Relaxed structures from a DFT study of SiMe2Cl2 adsorbed on α-quartz SiO2(0001) with 9.7 geminal silanols per nm²

They can include metastable forms and reference structures, such as a clean host or a free molecule. Learned potentials proposed many of the starting structures, and made any amorphous part.

A slab (C2Cl2H34O84Si36), relaxed in r2SCAN+rVV10 with the first 56 atoms held:
158
Lattice="12.8783 0 0 -6.4392 11.153 0 0 0 30" pbc="T T F"
O 4.898 0.035 5
H 0.004 0.703 5.009
O 0.299 1.628 5
H 8.283 2.296 5.009
O 8.578 3.221 5
H 3.683 3.89 5.009
O 3.978 4.815 5
H -0.916 5.483 5.009
O -0.621 6.408 5
H 7.363 7.076 5.009
O 7.658 8.001 5
H 2.764 8.669 5.009
O 3.058 9.595 5
H -1.836 10.263 5.009
H 6.634 0.006 5.192
H 2.035 1.599 5.192
H 10.314 3.192 5.192
H 5.714 4.786 5.192
H 1.115 6.379 5.192
H -3.485 7.972 5.192
H 4.794 9.565 5.192
O 7.541 0.274 5.441
O 2.942 1.867 5.441
O -1.658 3.46 5.441
O 6.621 5.053 5.441
O 2.022 6.647 5.441
O -2.578 8.24 5.441
O 5.701 9.833 5.441
Si 4.106 0.968 6.098
Si -0.493 2.562 6.098
Si 7.786 4.155 6.098
Si 3.187 5.748 6.098
Si -1.413 7.341 6.098
Si 6.866 8.935 6.098
Si 2.267 10.528 6.098
O 9.677 0.513 6.697
O 5.077 2.107 6.697
O 0.478 3.7 6.697
O 8.757 5.293 6.697
O 4.157 6.887 6.697
O -0.442 8.48 6.697
O -5.042 10.073 6.697
O -0.869 1.538 7.291
O 7.41 3.131 7.291
O 2.81 4.724 7.291
O -1.789 6.317 7.291
O 6.49 7.911 7.291
O 1.891 9.504 7.291
O -2.709 11.097 7.291
Si 10.744 0.739 7.89
Si 6.144 2.333 7.89
Si 1.545 3.926 7.89
Si -3.054 5.519 7.89
Si 5.224 7.113 7.89
Si 0.625 8.706 7.89
Si -3.974 10.299 7.89
O 6.62 0.913 8.483
O 2.017 2.507 8.486
O 10.298 4.098 8.483
O 5.698 5.694 8.486
O 1.096 7.286 8.484
O -3.504 8.879 8.487
O 4.777 10.471 8.483
O 10.067 1.573 9.097
O 5.466 3.167 9.096
O 0.867 4.762 9.096
O 9.146 6.352 9.096
O 4.543 7.947 9.095
O -0.053 9.541 9.096
O -4.653 11.135 9.094
Si 1.749 1.476 9.701
Si 10.029 3.068 9.698
Si 5.427 4.662 9.7
Si 0.828 6.256 9.7
Si -3.775 7.846 9.699
Si 4.505 9.441 9.697
Si -0.092 11.036 9.697
O 4.895 0.095 10.37
O 0.298 1.685 10.38
O 8.575 3.276 10.371
O 3.976 4.872 10.376
O -0.623 6.467 10.379
O 7.647 8.046 10.37
O 3.054 9.653 10.374
O 7.487 0.119 10.819
O 2.893 1.715 10.818
O -1.708 3.308 10.817
O 6.57 4.897 10.819
O 1.973 6.497 10.815
O -2.635 8.082 10.821
O 5.648 9.678 10.816
Si 4.189 1.03 11.486
Si -0.41 2.629 11.487
Si 7.869 4.215 11.482
Si 3.269 5.816 11.484
Si -1.334 7.406 11.488
Si 6.948 8.995 11.477
Si 2.347 10.592 11.485
O 9.852 0.536 11.991
O 5.258 2.121 11.998
O 0.657 3.725 11.993
O 8.939 5.31 11.987
O 4.34 6.91 11.988
O -0.27 8.504 11.996
O -4.852 10.085 11.968
O 3.739 0.189 12.789
O -0.866 1.802 12.799
O 7.423 3.386 12.796
O 2.817 4.993 12.798
O -1.783 6.576 12.801
O 6.499 8.178 12.798
O 1.899 9.76 12.796
Si 10.763 0.896 13.284
Si 6.171 2.488 13.288
Si 1.576 4.076 13.285
Si -3.033 5.668 13.283
Si 5.251 7.269 13.281
Si 0.647 8.859 13.285
Si -3.955 10.445 13.272
O 6.907 1.242 14.011
O 2.332 2.826 13.975
O -2.295 4.422 14.003
O 5.991 6.022 13.998
O 1.385 7.606 13.996
O -3.231 9.195 14.001
O 5.065 10.798 13.993
H 0.575 0.007 14.216
H 6.499 0.373 14.2
H 1.91 1.983 14.227
H 10.175 3.552 14.187
H 5.587 5.148 14.175
H 0.978 6.736 14.18
H -3.637 8.319 14.161
H 4.659 9.927 14.174
O 1.534 0.177 14.265
H 8.885 1.595 14.289
O 9.839 1.79 14.295
H 4.314 3.185 14.333
O 5.26 3.411 14.285
H -0.302 4.766 14.296
O 0.651 4.965 14.302
H 7.96 6.368 14.272
O 8.914 6.565 14.288
H 3.372 7.97 14.28
O 4.325 8.166 14.29
H -1.218 9.584 14.314
O -0.262 9.764 14.301
Cl 4.182 0.749 16.26
H -4.908 9.799 16.361
Cl 1.162 1.881 17.144
C -4.526 9.937 17.372
Si 2.61 0.48 17.579
H -3.755 9.186 17.557
H -5.343 9.781 18.08
C 3.252 0.828 19.277
H 3.658 1.838 19.337
H 4.043 0.122 19.534
H 2.45 0.735 20.012

A slab (C2Cl2H34O84Si36), relaxed in r2SCAN+rVV10 with the first 56 atoms held:
158
Lattice="12.8783 0 0 -6.4392 11.153 0 0 0 30" pbc="T T F"
O 4.898 0.035 5
H 0.004 0.703 5.009
O 0.299 1.628 5
H 8.283 2.296 5.009
O 8.578 3.221 5
H 3.683 3.89 5.009
O 3.978 4.815 5
H -0.916 5.483 5.009
O -0.621 6.408 5
H 7.363 7.076 5.009
O 7.658 8.001 5
H 2.764 8.669 5.009
O 3.058 9.595 5
H -1.836 10.263 5.009
H 6.634 0.006 5.192
H 2.035 1.599 5.192
H 10.314 3.192 5.192
H 5.714 4.786 5.192
H 1.115 6.379 5.192
H -3.485 7.972 5.192
H 4.794 9.565 5.192
O 7.541 0.274 5.441
O 2.942 1.867 5.441
O -1.658 3.46 5.441
O 6.621 5.053 5.441
O 2.022 6.647 5.441
O -2.578 8.24 5.441
O 5.701 9.833 5.441
Si 4.106 0.968 6.098
Si -0.493 2.562 6.098
Si 7.786 4.155 6.098
Si 3.187 5.748 6.098
Si -1.413 7.341 6.098
Si 6.866 8.935 6.098
Si 2.267 10.528 6.098
O 9.677 0.513 6.697
O 5.077 2.107 6.697
O 0.478 3.7 6.697
O 8.757 5.293 6.697
O 4.157 6.887 6.697
O -0.442 8.48 6.697
O -5.042 10.073 6.697
O -0.869 1.538 7.291
O 7.41 3.131 7.291
O 2.81 4.724 7.291
O -1.789 6.317 7.291
O 6.49 7.911 7.291
O 1.891 9.504 7.291
O -2.709 11.097 7.291
Si 10.744 0.739 7.89
Si 6.144 2.333 7.89
Si 1.545 3.926 7.89
Si -3.054 5.519 7.89
Si 5.224 7.113 7.89
Si 0.625 8.706 7.89
Si -3.974 10.299 7.89
O 6.614 0.914 8.488
O 2.017 2.506 8.486
O 10.301 4.098 8.479
O 5.696 5.693 8.486
O 1.098 7.288 8.488
O -3.502 8.878 8.484
O 4.777 10.472 8.483
O 10.063 1.572 9.094
O 5.465 3.168 9.095
O 0.868 4.763 9.095
O 9.148 6.353 9.097
O 4.546 7.947 9.096
O -0.054 9.542 9.095
O -4.651 11.134 9.096
Si 1.747 1.475 9.7
Si 10.024 3.068 9.692
Si 5.425 4.662 9.7
Si 0.831 6.255 9.703
Si -3.768 7.848 9.699
Si 4.508 9.442 9.698
Si -0.091 11.035 9.703
O 4.898 0.09 10.386
O 0.293 1.679 10.373
O 8.57 3.284 10.358
O 3.974 4.87 10.379
O -0.62 6.462 10.382
O 7.658 8.054 10.377
O 3.058 9.65 10.379
O 7.493 0.12 10.819
O 2.889 1.711 10.821
O -1.717 3.301 10.816
O 6.566 4.898 10.821
O 1.975 6.494 10.821
O -2.623 8.089 10.815
O 5.654 9.682 10.813
Si 4.187 1.034 11.491
Si -0.415 2.625 11.478
Si 7.87 4.219 11.476
Si 3.268 5.807 11.493
Si -1.328 7.407 11.487
Si 6.95 8.999 11.481
Si 2.351 10.591 11.488
O 9.86 0.534 11.991
O 5.254 2.131 11.998
O 0.65 3.726 11.97
O 8.936 5.317 11.98
O 4.339 6.895 12.008
O -0.257 8.498 11.995
O -4.856 10.095 11.982
O 3.732 0.212 12.808
O -0.858 1.801 12.798
O 7.438 3.375 12.785
O 2.809 4.969 12.796
O -1.788 6.583 12.8
O 6.497 8.18 12.797
O 1.901 9.765 12.801
Si 10.772 0.893 13.284
Si 6.183 2.483 13.28
Si 1.542 4.088 13.278
Si -3.04 5.678 13.279
Si 5.257 7.266 13.294
Si 0.654 8.856 13.289
Si -3.955 10.45 13.282
O 6.915 1.23 13.995
O 2.236 2.826 14.014
O -2.298 4.427 13.991
O 6.023 6.026 13.997
O 1.394 7.611 14.006
O -3.218 9.204 14.001
O 5.076 10.797 13.996
H 1.833 1.941 14.127
H 6.506 0.361 14.18
H 10.175 3.557 14.178
H -0.359 4.806 14.22
H 5.61 5.172 14.234
H 0.984 6.745 14.203
H -3.625 8.333 14.183
H 4.668 9.929 14.188
O 1.549 0.193 14.286
H 8.895 1.592 14.288
O 9.849 1.79 14.294
H 4.33 3.249 14.302
O 5.29 3.397 14.298
O 0.597 4.994 14.259
H 7.957 6.378 14.279
O 8.912 6.574 14.284
H 3.388 7.953 14.328
O 4.338 8.166 14.303
H -1.226 9.562 14.287
O -0.273 9.759 14.292
H -5.843 11.138 14.277
H 3.462 1.821 16.137
Cl 3.357 5.301 16.259
H 0.686 3.21 16.406
C 3.779 2.231 17.098
H 4.846 2.449 17.052
C 0.972 3.519 17.412
Si 2.801 3.743 17.511
H 0.451 4.448 17.647
H 3.612 1.471 17.864
H 0.652 2.752 18.121
Cl 3.298 4.335 19.419

A slab (C2Cl2H34O84Si36), relaxed in r2SCAN+rVV10 with the first 56 atoms held:
158
Lattice="12.8783 0 0 -6.4392 11.153 0 0 0 30" pbc="T T F"
O 4.898 0.035 5
H 0.004 0.703 5.009
O 0.299 1.628 5
H 8.283 2.296 5.009
O 8.578 3.221 5
H 3.683 3.89 5.009
O 3.978 4.815 5
H -0.916 5.483 5.009
O -0.621 6.408 5
H 7.363 7.076 5.009
O 7.658 8.001 5
H 2.764 8.669 5.009
O 3.058 9.595 5
H -1.836 10.263 5.009
H 6.634 0.006 5.192
H 2.035 1.599 5.192
H 10.314 3.192 5.192
H 5.714 4.786 5.192
H 1.115 6.379 5.192
H -3.485 7.972 5.192
H 4.794 9.565 5.192
O 7.541 0.274 5.441
O 2.942 1.867 5.441
O -1.658 3.46 5.441
O 6.621 5.053 5.441
O 2.022 6.647 5.441
O -2.578 8.24 5.441
O 5.701 9.833 5.441
Si 4.106 0.968 6.098
Si -0.493 2.562 6.098
Si 7.786 4.155 6.098
Si 3.187 5.748 6.098
Si -1.413 7.341 6.098
Si 6.866 8.935 6.098
Si 2.267 10.528 6.098
O 9.677 0.513 6.697
O 5.077 2.107 6.697
O 0.478 3.7 6.697
O 8.757 5.293 6.697
O 4.157 6.887 6.697
O -0.442 8.48 6.697
O -5.042 10.073 6.697
O -0.869 1.538 7.291
O 7.41 3.131 7.291
O 2.81 4.724 7.291
O -1.789 6.317 7.291
O 6.49 7.911 7.291
O 1.891 9.504 7.291
O -2.709 11.097 7.291
Si 10.744 0.739 7.89
Si 6.144 2.333 7.89
Si 1.545 3.926 7.89
Si -3.054 5.519 7.89
Si 5.224 7.113 7.89
Si 0.625 8.706 7.89
Si -3.974 10.299 7.89
O 6.619 0.913 8.484
O 2.017 2.507 8.486
O 10.298 4.099 8.483
O 5.697 5.693 8.486
O 1.096 7.286 8.484
O -3.503 8.879 8.487
O 4.777 10.471 8.483
O 10.068 1.573 9.097
O 5.466 3.168 9.096
O 0.867 4.762 9.096
O 9.147 6.352 9.096
O 4.543 7.947 9.095
O -0.052 9.541 9.096
O -4.653 11.136 9.094
Si 1.75 1.476 9.702
Si 10.03 3.068 9.698
Si 5.428 4.662 9.7
Si 0.829 6.256 9.7
Si -3.774 7.846 9.699
Si 4.505 9.441 9.698
Si -0.092 11.036 9.698
O 4.896 0.093 10.373
O 0.3 1.684 10.382
O 8.577 3.276 10.373
O 3.977 4.87 10.378
O -0.621 6.466 10.382
O 7.649 8.046 10.371
O 3.055 9.651 10.376
O 7.489 0.12 10.819
O 2.895 1.715 10.818
O -1.706 3.308 10.816
O 6.572 4.898 10.818
O 1.975 6.497 10.815
O -2.633 8.082 10.82
O 5.65 9.678 10.815
Si 4.189 1.03 11.487
Si -0.408 2.63 11.488
Si 7.87 4.217 11.483
Si 3.271 5.815 11.485
Si -1.333 7.406 11.489
Si 6.949 8.996 11.477
Si 2.348 10.592 11.485
O 9.855 0.536 11.99
O 5.259 2.122 11.999
O 0.658 3.727 11.993
O 8.94 5.312 11.987
O 4.343 6.91 11.987
O -0.27 8.506 11.997
O -4.851 10.087 11.967
O 3.739 0.191 12.791
O -0.865 1.804 12.801
O 7.423 3.389 12.796
O 2.817 4.995 12.8
O -1.783 6.578 12.803
O 6.501 8.179 12.799
O 1.899 9.763 12.798
Si 10.764 0.897 13.284
Si 6.171 2.489 13.288
Si 1.576 4.078 13.285
Si -3.032 5.669 13.284
Si 5.252 7.269 13.281
Si 0.647 8.861 13.287
Si -3.955 10.446 13.272
O 6.909 1.244 14.01
O 2.332 2.826 13.974
O -2.294 4.421 14.002
O 5.993 6.023 13.998
O 1.386 7.609 13.997
O -3.231 9.195 14
O 5.067 10.799 13.993
H 0.574 0.009 14.213
H 6.501 0.375 14.201
H 1.91 1.984 14.229
H 10.176 3.552 14.186
H 5.588 5.148 14.175
H 0.979 6.739 14.183
H -3.637 8.319 14.162
H 4.66 9.928 14.175
O 1.533 0.176 14.266
H 8.884 1.596 14.284
O 9.838 1.79 14.293
H 4.313 3.183 14.333
O 5.259 3.411 14.285
H -0.301 4.767 14.296
O 0.652 4.966 14.303
H 7.96 6.368 14.272
O 8.914 6.564 14.289
H 3.372 7.971 14.279
O 4.326 8.167 14.289
H -1.219 9.585 14.312
O -0.263 9.764 14.303
Cl 4.167 0.77 16.266
H -4.897 9.786 16.361
Cl 1.13 1.857 17.15
C -4.509 9.923 17.37
H -3.723 9.185 17.541
Si 2.599 0.477 17.583
H -5.317 9.746 18.083
C 3.234 0.83 19.282
H 3.622 1.847 19.346
H 4.038 0.138 19.538
H 2.433 0.721 20.016

A slab (C2Cl2H34O84Si36), relaxed in r2SCAN+rVV10 with the first 56 atoms held:
158
Lattice="12.8783 0 0 -6.4392 11.153 0 0 0 30" pbc="T T F"
O 4.898 0.035 5
H 0.004 0.703 5.009
O 0.299 1.628 5
H 8.283 2.296 5.009
O 8.578 3.221 5
H 3.683 3.89 5.009
O 3.978 4.815 5
H -0.916 5.483 5.009
O -0.621 6.408 5
H 7.363 7.076 5.009
O 7.658 8.001 5
H 2.764 8.669 5.009
O 3.058 9.595 5
H -1.836 10.263 5.009
H 6.634 0.006 5.192
H 2.035 1.599 5.192
H 10.314 3.192 5.192
H 5.714 4.786 5.192
H 1.115 6.379 5.192
H -3.485 7.972 5.192
H 4.794 9.565 5.192
O 7.541 0.274 5.441
O 2.942 1.867 5.441
O -1.658 3.46 5.441
O 6.621 5.053 5.441
O 2.022 6.647 5.441
O -2.578 8.24 5.441
O 5.701 9.833 5.441
Si 4.106 0.968 6.098
Si -0.493 2.562 6.098
Si 7.786 4.155 6.098
Si 3.187 5.748 6.098
Si -1.413 7.341 6.098
Si 6.866 8.935 6.098
Si 2.267 10.528 6.098
O 9.677 0.513 6.697
O 5.077 2.107 6.697
O 0.478 3.7 6.697
O 8.757 5.293 6.697
O 4.157 6.887 6.697
O -0.442 8.48 6.697
O -5.042 10.073 6.697
O -0.869 1.538 7.291
O 7.41 3.131 7.291
O 2.81 4.724 7.291
O -1.789 6.317 7.291
O 6.49 7.911 7.291
O 1.891 9.504 7.291
O -2.709 11.097 7.291
Si 10.744 0.739 7.89
Si 6.144 2.333 7.89
Si 1.545 3.926 7.89
Si -3.054 5.519 7.89
Si 5.224 7.113 7.89
Si 0.625 8.706 7.89
Si -3.974 10.299 7.89
O 6.616 0.914 8.487
O 2.02 2.505 8.481
O 10.295 4.099 8.486
O 5.696 5.694 8.487
O 1.096 7.286 8.486
O -3.501 8.878 8.482
O 4.779 10.472 8.484
O 10.066 1.573 9.096
O 5.465 3.17 9.095
O 0.868 4.759 9.096
O 9.144 6.353 9.094
O 4.545 7.948 9.095
O -0.052 9.543 9.095
O -4.652 11.133 9.096
Si 1.749 1.475 9.696
Si 10.026 3.068 9.7
Si 5.429 4.663 9.702
Si 0.827 6.253 9.699
Si -3.774 7.848 9.696
Si 4.507 9.443 9.699
Si -0.089 11.036 9.702
O 4.899 0.089 10.381
O 0.296 1.685 10.37
O 8.576 3.274 10.38
O 3.979 4.874 10.384
O -0.63 6.454 10.369
O 7.653 8.058 10.371
O 3.057 9.654 10.376
O 7.494 0.123 10.819
O 2.891 1.713 10.815
O -1.708 3.306 10.817
O 6.574 4.899 10.819
O 1.968 6.491 10.82
O -2.631 8.084 10.815
O 5.65 9.68 10.818
Si 4.189 1.035 11.485
Si -0.408 2.626 11.48
Si 7.869 4.216 11.489
Si 3.267 5.816 11.491
Si -1.331 7.402 11.476
Si 6.948 8.999 11.482
Si 2.35 10.591 11.49
O 9.858 0.528 12.005
O 5.255 2.132 11.989
O 0.662 3.722 11.983
O 8.94 5.31 11.994
O 4.33 6.915 11.999
O -0.255 8.495 11.967
O -4.86 10.094 11.985
O 3.736 0.21 12.8
O -0.852 1.797 12.793
O 7.416 3.39 12.803
O 2.816 4.986 12.803
O -1.779 6.583 12.796
O 6.503 8.168 12.795
O 1.891 9.754 12.793
Si 10.779 0.893 13.29
Si 6.166 2.483 13.285
Si 1.566 4.078 13.282
Si -3.026 5.675 13.284
Si 5.252 7.267 13.287
Si 0.642 8.849 13.273
Si -3.954 10.456 13.28
O 6.895 1.23 14
O 2.305 2.827 13.995
O -2.284 4.431 14.003
O 5.993 6.012 13.99
O 1.363 7.599 13.998
O -3.207 9.207 13.991
O 5.086 10.799 14
H 6.491 0.356 14.164
H 1.893 1.961 14.184
H 10.193 3.556 14.183
H 5.582 5.146 14.181
H 0.957 6.724 14.164
H -3.612 8.334 14.174
H -1.279 9.55 14.183
H 4.676 9.936 14.21
O 1.56 0.193 14.293
O 9.874 1.815 14.293
H 4.288 3.188 14.285
O 5.243 3.381 14.295
H -0.319 4.771 14.28
O 0.635 4.971 14.289
H 7.976 6.383 14.284
O 8.929 6.579 14.289
H 3.396 7.994 14.337
O 4.351 8.173 14.306
O -0.324 9.732 14.262
H -5.833 11.149 14.289
H 8.935 1.573 14.368
Cl 2.388 10.286 16.204
H -0.192 8.067 16.404
H -0.934 11.126 16.431
C 6.015 0.079 17.389
H 6.453 1.077 17.441
C 0.279 8.195 17.379
H 1.107 7.49 17.46
Si 0.873 9.931 17.575
H -0.45 7.961 18.157
H -1.162 11.138 18.188
Cl 1.728 10.126 19.438
